Relaxed structures: Fm-3m BaF2(110) on Cmc21 Ag2GeS3(110)

3 cells of BaF2(110) on 2 of Ag2GeS3(110), with [001] along [001]; the film is strained by +4.5% and +4.5% in the plane and −4.0% along its normal. The learned potential PET-MAD placed the film on the substrate, for up to three pairs of terminations. DFT then relaxed up to 6 Å on each side of the interface, with the rest of the substrate held and the rest of the film rigid, and the same atoms of each slab alone.

The interface (32 Ag, 27 Ba, 54 F, 16 Ge and 48 S atoms), relaxed in r2SCAN+rVV10:
177
Lattice="6.4303 0 0 0 13.6398 0 0 0 56" pbc="T T F"
S 1.047 5.343 7.088
S 1.047 12.163 7.088
S 3.907 2.997 7.208
S 3.907 9.817 7.208
Ge 2.972 4.814 7.816
Ge 2.972 11.634 7.816
Ag 6.252 3.343 8.019
Ag 6.252 10.163 8.019
S 3.999 6.16 9.154
S 3.999 12.979 9.154
Ag 3.219 1.787 9.339
Ag 3.219 8.607 9.339
Ag 0.101 5.963 9.397
Ag 0.101 12.783 9.397
S 0.703 1.652 9.637
S 0.703 8.472 9.637
Ag 3.211 4.986 11.243
Ag 3.211 11.806 11.243
Ge 0.177 2.712 11.464
Ge 0.177 9.532 11.464
S 4.262 2.639 11.565
S 0.716 4.818 11.557
S 4.262 9.459 11.565
S 0.716 11.638 11.557
S 1.06 1.642 13.282
S 3.93 6.287 13.322
S 1.06 8.462 13.282
S 3.93 13.107 13.322
Ge 3.397 1.574 13.396
Ge 3.397 8.393 13.396
Ag 6.422 6.16 13.622
Ag 6.422 12.979 13.622
S 3.93 2.637 15.216
S 3.93 9.457 15.216
Ag 3.207 5.096 15.403
Ag 3.207 11.916 15.403
Ag 6.422 2.433 15.47
Ag 6.422 9.253 15.47
S 0.715 4.892 15.657
S 0.715 11.712 15.657
Ag 3.207 1.369 17.251
Ag 3.207 8.189 17.251
Ge 0.181 5.955 17.477
Ge 0.181 12.775 17.477
S 0.715 1.242 17.55
S 4.275 5.887 17.591
S 0.715 8.062 17.55
S 4.275 12.707 17.591
S 3.93 2.7 19.327
S 1.06 4.874 19.287
S 3.93 9.52 19.327
S 1.06 11.694 19.287
Ge 3.397 4.806 19.401
Ge 3.397 11.626 19.401
Ag 6.422 2.572 19.627
Ag 6.422 9.392 19.627
S 3.93 5.869 21.221
S 3.93 12.689 21.221
Ag 3.207 1.508 21.408
Ag 3.207 8.329 21.408
Ag 6.422 5.666 21.475
Ag 6.422 12.486 21.475
S 0.715 1.305 21.662
S 0.715 8.125 21.662
Ag 3.207 4.602 23.256
Ag 3.207 11.422 23.256
Ge 0.181 2.368 23.482
Ge 0.181 9.188 23.482
S 4.275 2.3 23.596
S 0.715 4.475 23.555
S 4.275 9.12 23.596
S 0.715 11.295 23.555
S 1.048 1.245 25.277
S 3.987 5.96 25.281
S 1.068 8.163 25.346
S 3.966 12.742 25.302
Ge 3.39 1.198 25.387
Ge 3.412 8.058 25.406
Ag 0.067 5.807 25.641
Ag 0.02 12.479 25.764
S 3.892 2.253 27.224
Ag 3.099 4.72 27.243
S 3.984 9.094 27.242
Ag 3.352 11.599 27.444
Ag 6.393 1.858 27.527
S 0.644 4.417 27.669
Ag 0.089 9.026 27.681
S 0.809 11.445 27.889
Ag 2.815 7.424 28.65
Ag 2.85 0.572 28.752
Ge 6.083 5.803 28.975
S 4.08 5.364 29.525
Ge 6.313 12.56 29.555
S 0.579 7.57 29.739
S 4.164 12.299 29.743
S 0.591 0.982 29.798
F 0.528 11.78 31.051
Ba 2.767 2.056 32.295
F 1.254 4.167 32.301
F 4.202 8.592 32.294
Ba 2.781 10.737 32.31
Ba 2.714 6.398 32.392
F 4.126 4.148 32.48
F 1.373 8.632 32.549
F 3.505 13.246 32.842
F 1.046 1.727 34.173
F 1.034 11.078 34.242
Ba 5.939 4.134 34.28
Ba 5.907 8.637 34.271
Ba 5.748 13.19 34.307
F 4.386 1.888 34.354
F 1.032 6.357 34.392
F 4.369 6.4 34.394
F 4.38 10.876 34.361
Ba 2.654 1.832 36.402
F 1.13 4.062 36.419
F 4.228 4.102 36.42
Ba 2.683 6.387 36.447
F 1.11 8.692 36.414
F 4.209 8.669 36.43
Ba 2.638 10.931 36.405
F 1.027 13.223 36.386
F 4.214 13.2 36.399
F 1.006 1.839 38.508
F 4.308 1.836 38.508
Ba 5.873 4.111 38.508
F 1.006 6.385 38.508
F 4.308 6.383 38.508
Ba 5.873 8.658 38.508
F 1.006 10.932 38.508
F 4.308 10.929 38.508
Ba 5.873 13.204 38.508
Ba 2.657 1.838 40.598
F 1.093 4.109 40.598
F 4.221 4.112 40.598
Ba 2.657 6.384 40.598
F 1.093 8.656 40.598
F 4.221 8.658 40.598
Ba 2.657 10.931 40.598
F 1.093 13.203 40.598
F 4.221 13.205 40.598
F 1.006 1.839 42.688
F 4.308 1.836 42.688
Ba 5.873 4.111 42.688
F 1.006 6.385 42.688
F 4.308 6.383 42.688
Ba 5.873 8.658 42.688
F 1.006 10.932 42.688
F 4.308 10.929 42.688
Ba 5.873 13.204 42.688
Ba 2.658 1.839 44.761
F 1.094 4.108 44.803
F 4.228 4.108 44.805
Ba 2.658 6.386 44.761
F 1.094 8.655 44.803
F 4.228 8.655 44.805
Ba 2.658 10.933 44.761
F 1.094 13.201 44.803
F 4.228 13.202 44.805
F 1.008 1.834 46.874
F 4.307 1.833 46.872
F 1.008 6.38 46.874
F 4.307 6.379 46.872
F 1.008 10.927 46.874
F 4.307 10.926 46.872
Ba 5.874 4.107 46.979
Ba 5.874 8.653 46.979
Ba 5.874 13.2 46.979
Ba 2.66 1.83 48.811
Ba 2.66 6.377 48.811
Ba 2.66 10.923 48.811
F 1.257 4.101 48.887
F 4.066 4.104 48.89
F 1.257 8.648 48.887
F 4.066 8.65 48.89
F 1.257 13.195 48.887
F 4.066 13.197 48.89

The strained slab of Fm-3m BaF2(110) alone (27 Ba and 54 F atoms), relaxed in r2SCAN+rVV10:
81
Lattice="6.4303 0 0 0 13.6398 0 0 0 30.24" pbc="T T F"
F 1.259 4.103 6.831
F 4.072 4.103 6.826
F 1.26 8.647 6.829
F 4.076 8.654 6.825
F 1.258 13.199 6.831
F 4.074 13.196 6.824
Ba 2.665 1.831 6.905
Ba 2.664 6.378 6.906
Ba 2.667 10.921 6.906
Ba 5.876 4.107 8.738
Ba 5.878 8.655 8.739
Ba 5.877 13.202 8.736
F 1.009 1.837 8.846
F 4.31 1.834 8.847
F 1.011 6.381 8.846
F 4.309 6.38 8.847
F 1.008 10.926 8.84
F 4.308 10.927 8.85
F 1.093 4.11 10.924
F 4.225 4.109 10.921
F 1.086 8.658 10.918
F 4.221 8.655 10.921
F 1.091 13.2 10.919
F 4.223 13.206 10.922
Ba 2.657 1.836 10.962
Ba 2.657 6.385 10.963
Ba 2.654 10.932 10.961
F 1.003 1.84 13.034
F 4.306 1.837 13.034
Ba 5.87 4.112 13.034
F 1.003 6.386 13.034
F 4.306 6.384 13.034
Ba 5.87 8.659 13.034
F 1.003 10.933 13.034
F 4.306 10.93 13.034
Ba 5.87 13.205 13.034
Ba 2.655 1.839 15.124
F 1.091 4.11 15.124
F 4.218 4.113 15.124
Ba 2.655 6.385 15.124
F 1.091 8.657 15.124
F 4.218 8.66 15.124
Ba 2.655 10.932 15.124
F 1.091 13.204 15.124
F 4.218 13.206 15.124
F 1.003 1.84 17.214
F 4.306 1.837 17.214
Ba 5.87 4.112 17.214
F 1.003 6.386 17.214
F 4.306 6.384 17.214
Ba 5.87 8.659 17.214
F 1.003 10.933 17.214
F 4.306 10.93 17.214
Ba 5.87 13.205 17.214
Ba 2.655 1.841 19.287
F 1.092 4.109 19.329
F 4.226 4.109 19.331
Ba 2.655 6.387 19.287
F 1.092 8.656 19.329
F 4.226 8.656 19.331
Ba 2.655 10.934 19.287
F 1.092 13.203 19.329
F 4.226 13.203 19.331
F 1.006 1.835 21.4
F 4.304 1.834 21.398
F 1.006 6.381 21.4
F 4.304 6.38 21.398
F 1.006 10.928 21.4
F 4.304 10.927 21.398
Ba 5.872 4.108 21.505
Ba 5.872 8.654 21.505
Ba 5.872 13.201 21.505
Ba 2.657 1.831 23.337
Ba 2.657 6.378 23.337
Ba 2.657 10.924 23.337
F 1.255 4.103 23.413
F 4.064 4.105 23.416
F 1.255 8.649 23.413
F 4.064 8.652 23.416
F 1.255 13.196 23.413
F 4.064 13.198 23.416
